Relaxed structures: I4mm Pb2ZrTiO6(110) [perovskite (100)] on Cmcm Sr2Ta2O7(010)

2 cells of Pb2ZrTiO6(110) on 3 of Sr2Ta2O7(010), with [1-11] along [001]; the film is strained by +3.3% and −1.9% in the plane and −0.2% along its normal. The learned potential PET-MAD placed the film on the substrate, for up to three pairs of terminations. DFT then relaxed up to 6 Å on each side of the interface, with the rest of the substrate held and the rest of the film rigid, and the same atoms of each slab alone.

The interface (144 O, 20 Pb, 24 Sr, 24 Ta, 10 Ti and 10 Zr atoms), relaxed in r2SCAN+rVV10:
232
Lattice="0 5.6893 0 -11.8646 0 0 0 0 60.48" pbc="T T F"
O -9.886 2.858 7.694
O -5.931 2.858 7.694
O -1.976 2.858 7.694
O -9.887 5.657 7.707
O -5.932 5.657 7.707
O -1.977 5.657 7.707
Sr -7.91 4.257 8.2
Sr -3.955 4.257 8.2
Sr 0 4.257 8.2
Ta -9.885 1.418 8.813
Ta -5.931 1.418 8.813
Ta -1.976 1.418 8.813
O -7.909 1.422 9.176
O -3.955 1.422 9.176
O 0 1.422 9.176
O -9.888 0.03 10.543
O -5.933 0.03 10.543
O -1.978 0.03 10.543
O -9.89 2.824 10.535
O -5.935 2.824 10.535
O -1.98 2.824 10.535
Sr -11.859 1.424 11.78
Sr -7.904 1.424 11.78
Sr -3.95 1.424 11.78
Ta -9.882 4.268 11.767
Ta -5.928 4.268 11.767
Ta -1.973 4.268 11.767
O -7.91 4.267 11.976
O -3.955 4.267 11.976
O 0 4.267 11.976
O -9.887 0 13.257
O -5.932 0 13.257
O -1.977 0 13.257
O -9.887 2.845 13.257
O -5.932 2.845 13.257
O -1.977 2.845 13.257
O -7.91 1.422 14.539
O -3.955 1.422 14.539
O 0 1.422 14.539
Sr -7.91 4.267 14.712
Sr -3.955 4.267 14.712
Sr 0 4.267 14.712
Ta -9.887 1.422 14.754
Ta -5.932 1.422 14.754
Ta -1.977 1.422 14.754
O -9.887 2.893 15.962
O -5.932 2.893 15.962
O -1.977 2.893 15.962
O -9.887 5.641 15.962
O -5.932 5.641 15.962
O -1.977 5.641 15.962
O -7.91 4.267 17.322
O -3.955 4.267 17.322
O 0 4.267 17.322
Ta -9.887 4.267 17.608
Ta -5.932 4.267 17.608
Ta -1.977 4.267 17.608
O -9.887 2.907 18.88
O -5.932 2.907 18.88
O -1.977 2.907 18.88
O -9.887 5.627 18.88
O -5.932 5.627 18.88
O -1.977 5.627 18.88
Sr -7.91 1.422 19.046
Sr -3.955 1.422 19.046
Sr 0 1.422 19.046
Sr -9.887 4.267 21.062
Sr -5.932 4.267 21.062
Sr -1.977 4.267 21.062
O -7.91 0.062 21.228
O -3.955 0.062 21.228
O 0 0.062 21.228
O -7.91 2.783 21.228
O -3.955 2.783 21.228
O 0 2.783 21.228
Ta -7.91 1.422 22.499
Ta -3.955 1.422 22.499
Ta 0 1.422 22.499
O -9.887 1.422 22.786
O -5.932 1.422 22.786
O -1.977 1.422 22.786
O -7.91 0.048 24.145
O -3.955 0.048 24.145
O 0 0.048 24.145
O -7.91 2.796 24.145
O -3.955 2.796 24.145
O 0 2.796 24.145
Sr -9.887 1.422 25.395
Sr -5.932 1.422 25.395
Sr -1.977 1.422 25.395
Ta -7.91 4.267 25.353
Ta -3.955 4.267 25.353
Ta 0 4.267 25.353
O -9.887 4.267 25.569
O -5.932 4.267 25.569
O -1.977 4.267 25.569
O -7.91 0 26.85
O -3.955 0 26.85
O 0 0 26.85
O -7.91 2.845 26.85
O -3.955 2.845 26.85
O 0 2.845 26.85
O -9.888 1.381 28.137
O -5.931 1.389 28.137
O -1.976 1.498 28.15
Ta -7.911 1.455 28.345
Sr -1.975 4.216 28.29
Sr -9.898 4.29 28.3
Sr -5.922 4.284 28.297
Ta -3.951 1.403 28.355
Ta -0.001 1.408 28.36
O -7.91 3.033 29.443
O -3.883 5.529 29.458
O -0.083 5.544 29.472
O -11.751 2.813 29.626
O -4.069 2.79 29.638
O -7.893 0.129 29.684
O -9.881 4.509 30.923
O -5.937 4.457 30.899
O -1.975 3.89 31.015
Ta -7.913 4.246 31.228
Ta -3.944 4.309 31.225
Ta -0.012 4.312 31.226
Sr -5.953 1.268 31.976
O -3.711 0.157 32.134
O -7.94 2.681 32.109
O -0.265 0.137 32.174
Sr -9.871 1.178 32.184
O -11.518 3.069 32.613
O -4.299 3.063 32.603
O -7.856 5.496 32.641
Sr -1.961 1.906 32.701
O -6.414 1.381 34.477
O -9.621 1.549 34.567
O -3.367 1.428 34.709
Zr -10.845 3.135 34.745
O -9.426 4.519 34.742
Ti -7.637 5.651 34.734
Zr -4.751 2.866 34.795
O -0.723 1.459 34.893
O -6.474 4.295 34.881
O -3.449 4.386 35.036
O -0.691 4.388 34.995
Ti -2.006 0.011 35.137
Pb -10.549 0.307 36.36
O -7.975 0.248 36.602
Pb -7.541 2.859 36.747
O -5.1 2.753 36.812
Pb -1.611 2.833 36.76
O -10.995 2.871 36.801
O -2.22 0.198 36.884
Pb -4.763 5.612 36.96
O -6.488 4.302 38.615
Zr -7.889 0.048 38.747
O -9.518 1.52 38.784
O -6.533 1.595 38.822
Ti -4.841 2.829 38.802
Ti -10.736 2.911 38.762
O -0.523 4.229 38.779
O -9.5 4.319 38.819
O -3.653 4.32 38.771
Zr -1.801 0.013 38.872
O -3.658 1.455 38.865
O -0.551 1.565 38.859
O -11.056 2.966 40.727
O -5.123 2.966 40.727
Pb -7.541 2.796 40.755
Pb -1.609 2.796 40.755
Pb -10.511 5.638 40.815
Pb -4.578 5.638 40.815
O -8.092 0.117 40.854
O -2.16 0.117 40.854
Ti -7.793 0.028 42.795
Ti -1.86 0.028 42.795
O -9.467 1.423 42.797
O -3.534 1.423 42.797
O -6.606 1.528 42.799
O -0.674 1.528 42.799
Zr -10.78 2.865 42.796
Zr -4.847 2.865 42.796
O -9.493 4.447 42.798
O -6.577 4.374 42.798
O -3.561 4.447 42.798
O -0.644 4.374 42.798
O -8.089 0.121 44.739
O -2.157 0.121 44.739
Pb -7.545 2.793 44.827
Pb -1.612 2.793 44.827
Pb -10.508 5.641 44.767
Pb -4.575 5.641 44.767
O -11.058 2.962 44.866
O -5.126 2.962 44.866
Zr -7.813 0.02 46.808
Zr -1.881 0.02 46.808
O -9.543 1.53 46.81
O -3.611 1.53 46.81
O -6.527 1.602 46.81
O -0.595 1.602 46.81
Ti -10.759 2.873 46.808
Ti -4.827 2.873 46.808
O -6.501 4.268 46.809
O -0.568 4.268 46.809
O -9.572 4.373 46.811
O -3.64 4.373 46.811
Pb -7.563 2.838 48.738
Pb -1.631 2.838 48.738
O -11.055 2.888 48.749
O -5.122 2.888 48.749
Pb -10.525 0.117 48.781
Pb -4.593 0.117 48.781
O -8.118 0.123 48.876
O -2.185 0.123 48.876
O -6.824 1.732 50.729
O -0.892 1.732 50.729
O -9.732 1.228 50.77
O -3.8 1.228 50.77
Zr -10.783 2.975 50.842
Zr -4.851 2.975 50.842
Ti -7.791 0.042 50.863
Ti -1.859 0.042 50.863
O -9.256 4.271 50.945
O -3.324 4.271 50.945
O -6.379 4.547 50.908
O -0.447 4.547 50.908
Pb -10.371 0.244 52.742
Pb -4.439 0.244 52.742
O -8.055 0.403 52.698
O -2.123 0.403 52.698
O -11.132 2.518 52.811
O -5.2 2.518 52.811
Pb -7.471 2.68 52.757
Pb -1.539 2.68 52.757

The strained slab of I4mm Pb2ZrTiO6(110) [perovskite (100)] alone (60 O, 20 Pb, 10 Ti and 10 Zr atoms), relaxed in r2SCAN+rVV10:
100
Lattice="0 5.6893 0 -11.8646 0 0 0 0 32" pbc="T T F"
O -3.411 1.44 6.935
O -3.406 4.364 6.937
O -9.39 1.397 7.047
O -6.552 1.486 7.002
O -6.561 4.327 7.007
O -0.567 1.369 7.128
Zr -10.91 2.85 7.109
Zr -4.82 2.919 7.135
O -9.41 4.311 7.104
Ti -7.757 0.088 7.18
Ti -2.14 0.089 7.227
O -0.559 4.325 7.212
Pb -7.881 2.929 8.546
Pb -10.796 0 8.586
O -7.913 0.076 8.964
O -2.231 0.058 9.018
Pb -1.673 2.954 8.988
O -10.947 2.833 9.077
O -4.946 2.949 9.056
Pb -4.867 5.663 9.395
O -0.572 4.237 10.957
O -6.412 4.34 11
Zr -7.873 0.036 11.053
Zr -1.851 0.042 11.086
O -9.512 1.511 11.121
O -3.653 1.482 11.061
O -6.454 1.561 11.08
O -0.57 1.574 11.091
Ti -10.722 2.871 11.063
Ti -4.904 2.856 11.081
O -9.515 4.311 11.118
O -3.654 4.361 11.082
Pb -7.541 2.798 13.02
Pb -1.608 2.798 13.02
O -11.055 2.967 12.992
O -5.123 2.967 12.992
O -8.091 0.118 13.119
O -2.159 0.118 13.119
Pb -10.51 5.639 13.08
Pb -4.578 5.639 13.08
Ti -7.792 0.029 15.061
Ti -1.86 0.029 15.061
O -9.466 1.425 15.062
O -3.534 1.425 15.062
O -6.606 1.529 15.064
O -0.673 1.529 15.064
Zr -10.779 2.866 15.061
Zr -4.847 2.866 15.061
O -9.492 4.448 15.063
O -6.576 4.375 15.063
O -3.56 4.448 15.063
O -0.644 4.375 15.063
O -8.089 0.123 17.004
O -2.156 0.123 17.004
Pb -10.507 5.642 17.032
Pb -4.574 5.642 17.032
Pb -7.544 2.795 17.092
Pb -1.611 2.795 17.092
O -11.057 2.963 17.131
O -5.125 2.963 17.131
Zr -7.813 0.021 19.073
Zr -1.88 0.021 19.073
O -9.542 1.531 19.075
O -3.61 1.531 19.075
O -6.526 1.603 19.075
O -0.594 1.603 19.075
Ti -10.758 2.874 19.073
Ti -4.826 2.874 19.073
O -6.5 4.269 19.074
O -0.568 4.269 19.074
O -9.572 4.374 19.076
O -3.639 4.374 19.076
Pb -10.525 0.118 21.046
Pb -4.592 0.118 21.046
Pb -7.563 2.839 21.003
Pb -1.63 2.839 21.003
O -11.054 2.889 21.015
O -5.122 2.889 21.015
O -8.117 0.124 21.141
O -2.185 0.124 21.141
O -9.732 1.229 23.035
O -3.799 1.229 23.035
O -6.824 1.733 22.995
O -0.891 1.733 22.995
Ti -7.79 0.043 23.129
Ti -1.858 0.043 23.129
Zr -10.782 2.976 23.107
Zr -4.85 2.976 23.107
O -9.256 4.272 23.21
O -3.323 4.272 23.21
O -6.379 4.548 23.174
O -0.446 4.548 23.174
Pb -10.371 0.246 25.008
Pb -4.438 0.246 25.008
O -8.055 0.405 24.963
O -2.122 0.405 24.963
Pb -7.47 2.682 25.022
Pb -1.538 2.682 25.022
O -11.132 2.52 25.076
O -5.199 2.52 25.076

The interface (144 O, 20 Pb, 24 Sr, 24 Ta, 10 Ti and 10 Zr atoms), relaxed in r2SCAN+rVV10:
232
Lattice="0 5.6893 0 -11.8646 0 0 0 0 60.48" pbc="T T F"
O -9.886 2.858 7.597
O -5.931 2.858 7.597
O -1.976 2.858 7.597
O -9.887 5.657 7.609
O -5.932 5.657 7.609
O -1.977 5.657 7.609
Sr -7.91 4.257 8.103
Sr -3.955 4.257 8.103
Sr 0 4.257 8.103
Ta -9.885 1.418 8.716
Ta -5.931 1.418 8.716
Ta -1.976 1.418 8.716
O -7.909 1.422 9.079
O -3.955 1.422 9.079
O 0 1.422 9.079
O -9.888 0.03 10.446
O -5.933 0.03 10.446
O -1.978 0.03 10.446
O -9.89 2.824 10.438
O -5.935 2.824 10.438
O -1.98 2.824 10.438
Sr -11.859 1.424 11.683
Sr -7.904 1.424 11.683
Sr -3.95 1.424 11.683
Ta -9.882 4.268 11.67
Ta -5.928 4.268 11.67
Ta -1.973 4.268 11.67
O -7.91 4.267 11.879
O -3.955 4.267 11.879
O 0 4.267 11.879
O -9.887 0 13.16
O -5.932 0 13.16
O -1.977 0 13.16
O -9.887 2.845 13.16
O -5.932 2.845 13.16
O -1.977 2.845 13.16
O -7.91 1.422 14.442
O -3.955 1.422 14.442
O 0 1.422 14.442
Sr -7.91 4.267 14.615
Sr -3.955 4.267 14.615
Sr 0 4.267 14.615
Ta -9.887 1.422 14.657
Ta -5.932 1.422 14.657
Ta -1.977 1.422 14.657
O -9.887 2.893 15.865
O -5.932 2.893 15.865
O -1.977 2.893 15.865
O -9.887 5.641 15.865
O -5.932 5.641 15.865
O -1.977 5.641 15.865
O -7.91 4.267 17.225
O -3.955 4.267 17.225
O 0 4.267 17.225
Ta -9.887 4.267 17.511
Ta -5.932 4.267 17.511
Ta -1.977 4.267 17.511
O -9.887 2.907 18.782
O -5.932 2.907 18.782
O -1.977 2.907 18.782
O -9.887 5.627 18.782
O -5.932 5.627 18.782
O -1.977 5.627 18.782
Sr -7.91 1.422 18.948
Sr -3.955 1.422 18.948
Sr 0 1.422 18.948
Sr -9.887 4.267 20.965
Sr -5.932 4.267 20.965
Sr -1.977 4.267 20.965
O -7.91 0.062 21.131
O -3.955 0.062 21.131
O 0 0.062 21.131
O -7.91 2.783 21.131
O -3.955 2.783 21.131
O 0 2.783 21.131
Ta -7.91 1.422 22.402
Ta -3.955 1.422 22.402
Ta 0 1.422 22.402
O -9.887 1.422 22.688
O -5.932 1.422 22.688
O -1.977 1.422 22.688
O -7.91 0.048 24.048
O -3.955 0.048 24.048
O 0 0.048 24.048
O -7.91 2.796 24.048
O -3.955 2.796 24.048
O 0 2.796 24.048
Sr -9.887 1.422 25.298
Sr -5.932 1.422 25.298
Sr -1.977 1.422 25.298
Ta -7.91 4.267 25.256
Ta -3.955 4.267 25.256
Ta 0 4.267 25.256
O -9.887 4.267 25.471
O -5.932 4.267 25.471
O -1.977 4.267 25.471
O -7.91 0 26.753
O -3.955 0 26.753
O 0 0 26.753
O -7.91 2.845 26.753
O -3.955 2.845 26.753
O 0 2.845 26.753
O -9.892 1.402 28.037
O -1.973 1.378 28.034
O -5.931 1.468 28.083
Ta -7.928 1.422 28.224
Ta -3.933 1.427 28.235
Sr -9.927 4.27 28.245
Sr -5.921 4.259 28.181
Sr -1.945 4.286 28.25
Ta -0.001 1.417 28.281
O -7.948 2.898 29.424
O -3.893 2.924 29.415
O -0.023 2.928 29.436
O -7.841 0.012 29.507
O -4.037 0.028 29.517
O -11.848 5.663 29.495
O -5.929 4.108 30.69
O -9.868 4.282 30.898
O -1.999 4.403 30.931
Ta -7.89 4.202 31.134
Ta -11.863 4.21 31.227
Ta -3.969 4.194 31.164
Sr -5.943 1.378 31.281
O -3.995 2.705 32.212
O -0.046 2.715 32.263
O -7.812 2.752 32.255
O -7.702 5.575 32.344
Sr -9.755 1.297 32.422
O -4.229 5.578 32.358
Sr -2.072 1.196 32.469
O -11.819 5.571 32.459
Pb -5.209 0.738 34.683
O -2.892 0.805 34.799
O -9.234 0.905 34.821
Pb -8.153 4.132 34.802
O -5.888 4.22 34.925
Pb -2.258 4.002 35.055
O -11.853 4.165 35.109
Pb -11.537 0.804 35.199
O -7.214 2.565 36.712
Zr -8.669 1.179 36.793
O -4.288 2.713 36.783
Ti -5.67 3.917 36.779
O -7.529 5.214 36.811
Zr -2.792 1.137 36.875
O -1.316 2.512 36.85
Ti -11.588 3.878 36.934
O -1.625 5.166 36.935
O -4.622 5.571 36.856
O -10.286 2.612 36.974
O -10.543 5.494 37.039
Pb -8.379 4.039 38.824
O -5.984 4.064 38.784
Pb -5.467 0.984 38.924
O -8.888 1.056 38.924
O -3.035 1.072 38.946
Pb -2.495 3.962 38.926
O -0.119 3.99 38.858
Pb -11.33 1.047 38.975
Ti -8.643 1.062 40.879
Ti -2.711 1.062 40.879
O -10.317 2.458 40.881
O -4.385 2.458 40.881
O -7.457 2.562 40.883
O -1.524 2.562 40.883
Zr -11.63 3.899 40.88
Zr -5.697 3.899 40.88
O -7.427 5.409 40.882
O -1.494 5.409 40.882
O -10.343 5.481 40.881
O -4.411 5.481 40.881
O -8.94 1.156 42.823
O -3.007 1.156 42.823
Pb -11.358 0.986 42.851
Pb -5.425 0.986 42.851
Pb -8.395 3.828 42.91
Pb -2.462 3.828 42.91
O -5.976 3.997 42.95
O -0.043 3.997 42.95
Zr -8.664 1.055 44.892
Zr -2.731 1.055 44.892
O -10.393 2.564 44.894
O -7.377 2.637 44.894
O -4.461 2.564 44.894
O -1.445 2.637 44.894
Ti -11.609 3.907 44.891
Ti -5.677 3.907 44.891
O -7.351 5.303 44.893
O -1.418 5.303 44.893
O -10.423 5.407 44.895
O -4.49 5.407 44.895
O -5.973 4.001 46.835
O -0.041 4.001 46.835
Pb -11.361 0.983 46.922
Pb -5.428 0.983 46.922
Pb -8.392 3.831 46.863
Pb -2.459 3.831 46.863
O -8.942 1.152 46.962
O -3.01 1.152 46.962
Ti -8.636 1.069 48.876
Ti -2.703 1.069 48.876
O -7.447 2.519 48.875
O -1.515 2.519 48.875
Zr -11.622 3.915 48.868
Zr -5.69 3.915 48.868
O -10.323 5.446 48.859
O -7.431 5.381 48.888
O -4.391 5.446 48.859
O -1.499 5.381 48.888
O -10.327 2.424 48.954
O -4.395 2.424 48.954
O -8.891 1.059 50.883
O -2.958 1.059 50.883
O -5.942 3.955 50.942
O -0.01 3.955 50.942
Pb -11.405 1.112 50.994
Pb -5.473 1.112 50.994
Pb -8.474 3.919 51.106
Pb -2.541 3.919 51.106
Ti -11.623 3.946 52.729
Ti -5.691 3.946 52.729
Zr -8.654 1.075 52.827
Zr -2.721 1.075 52.827
O -10.38 2.542 52.838
O -4.448 2.542 52.838
O -7.317 2.565 52.861
O -1.385 2.565 52.861
O -10.383 5.322 52.88
O -7.319 5.273 52.903
O -4.451 5.322 52.88
O -1.387 5.273 52.903

The strained slab of I4mm Pb2ZrTiO6(110) [perovskite (100)] alone (60 O, 20 Pb, 10 Ti and 10 Zr atoms), relaxed in r2SCAN+rVV10:
100
Lattice="0 5.6893 0 -11.8646 0 0 0 0 32" pbc="T T F"
O -9.013 1.502 6.995
O -3.081 1.501 6.996
Pb -11.288 1.326 7.054
Pb -5.356 1.325 7.054
O -5.955 3.598 7.106
O -0.023 3.598 7.106
Pb -8.258 3.769 7.063
Pb -2.326 3.768 7.063
O -7.124 5.44 8.834
O -1.192 5.439 8.835
Ti -11.61 3.96 8.942
Ti -5.677 3.959 8.942
O -10.2 5.168 8.9
O -4.268 5.168 8.9
Zr -8.656 1.028 8.951
Zr -2.724 1.027 8.951
O -7.598 2.779 9.042
O -1.667 2.778 9.042
O -10.626 2.298 9.075
O -4.694 2.298 9.075
O -6.004 3.934 10.922
O -0.072 3.932 10.922
O -8.938 1.154 11.045
O -3.006 1.154 11.045
Pb -8.429 3.831 11.025
Pb -2.496 3.831 11.024
Pb -11.375 1.114 11.053
Pb -5.443 1.112 11.053
Ti -8.646 1.071 12.989
Ti -2.714 1.071 12.989
O -10.32 2.467 12.99
O -4.388 2.467 12.99
O -7.46 2.571 12.993
O -1.528 2.571 12.993
Zr -11.633 3.908 12.99
Zr -5.701 3.908 12.99
O -7.43 5.417 12.992
O -1.498 5.417 12.992
O -10.347 5.49 12.991
O -4.415 5.49 12.991
O -8.943 1.164 14.933
O -3.011 1.164 14.933
Pb -11.361 0.995 14.961
Pb -5.429 0.995 14.961
Pb -8.398 3.837 15.02
Pb -2.466 3.837 15.02
O -5.979 4.005 15.059
O -0.047 4.005 15.059
Zr -8.667 1.063 17.002
Zr -2.735 1.063 17.002
O -10.396 2.573 17.004
O -7.381 2.645 17.003
O -4.464 2.573 17.004
O -1.448 2.645 17.003
Ti -11.613 3.916 17.001
Ti -5.68 3.916 17.001
O -7.354 5.311 17.003
O -1.422 5.311 17.003
O -10.426 5.416 17.005
O -4.494 5.416 17.005
O -5.977 4.009 18.945
O -0.045 4.009 18.945
Pb -11.364 0.992 19.032
Pb -5.432 0.992 19.032
Pb -8.395 3.84 18.973
Pb -2.463 3.84 18.973
O -8.945 1.16 19.072
O -3.013 1.16 19.072
Ti -8.639 1.077 20.986
Ti -2.707 1.077 20.986
O -7.45 2.528 20.985
O -1.518 2.528 20.985
Zr -11.625 3.923 20.978
Zr -5.693 3.923 20.978
O -7.435 5.39 20.998
O -1.502 5.39 20.998
O -10.327 5.454 20.968
O -4.395 5.454 20.968
O -10.331 2.432 21.064
O -4.398 2.432 21.064
O -8.894 1.067 22.993
O -2.962 1.067 22.993
Pb -11.409 1.12 23.104
Pb -5.476 1.12 23.104
O -5.946 3.964 23.052
O -0.013 3.964 23.052
Pb -8.477 3.928 23.216
Pb -2.545 3.928 23.216
Ti -11.626 3.955 24.839
Ti -5.694 3.955 24.839
Zr -8.657 1.083 24.937
Zr -2.725 1.083 24.937
O -10.384 2.551 24.948
O -4.452 2.551 24.948
O -7.321 2.573 24.971
O -1.388 2.573 24.971
O -10.387 5.33 24.99
O -7.322 5.282 25.012
O -4.454 5.33 24.99
O -1.39 5.282 25.012
